Relaxed crystal structures

RbUO3 (Pm-3m), relaxed in r2SCAN+rVV10:
{"group": "Pm-3m", "cell": {"a": 4.319}, "sites": [["Rb", "1a", 0, 0, 0], ["U", "1b", 0.5, 0.5, 0.5], ["O", "3c", 0, 0.5, 0.5]]}

Gd2SeI2 (R-3m), relaxed in r2SCAN+rVV10:
{"group": "R-3m", "cell": {"a": 4.197, "c": 31.388}, "sites": [["Gd", "6c", 0, 0, 0.3813], ["Se", "3a", 0, 0, 0], ["I", "6c", 0, 0, 0.2213]]}

Gd3InO6 (R-3), relaxed in r2SCAN+rVV10:
{"group": "R-3", "cell": {"a": 9.642, "c": 11.12}, "sites": [["Gd", "18f", 0.0405, 0.2666, 0.2059], ["In", "3a", 0, 0, 0], ["In", "3b", 0, 0, 0.5], ["O", "18f", 0.0281, 0.1866, 0.8773], ["O", "18f", 0.0272, 0.2115, 0.4032]]}

Gd3InO6 (Ia-3), relaxed in r2SCAN+rVV10:
{"group": "Ia-3", "cell": {"a": 10.621}, "sites": [["In", "8b", 0.25, 0.25, 0.25], ["Gd", "24d", 0.9664, 0, 0.25], ["O", "48e", 0.3875, 0.1558, 0.3775]]}

Ba2VBr6 (P21/c), relaxed in r2SCAN+rVV10:
{"group": "P2_1/c", "cell": {"a": 6.89, "b": 8.123, "c": 12.115, "beta": 123.55}, "sites": [["Ba", "4e", 0.2869, 0.102, 0.7436], ["V", "2a", 0, 0, 0], ["Br", "4e", 0.1672, 0.015, 0.2536], ["Br", "4e", 0.2096, 0.7086, 0.0448], ["Br", "4e", 0.3631, 0.1696, 0.0434]]}
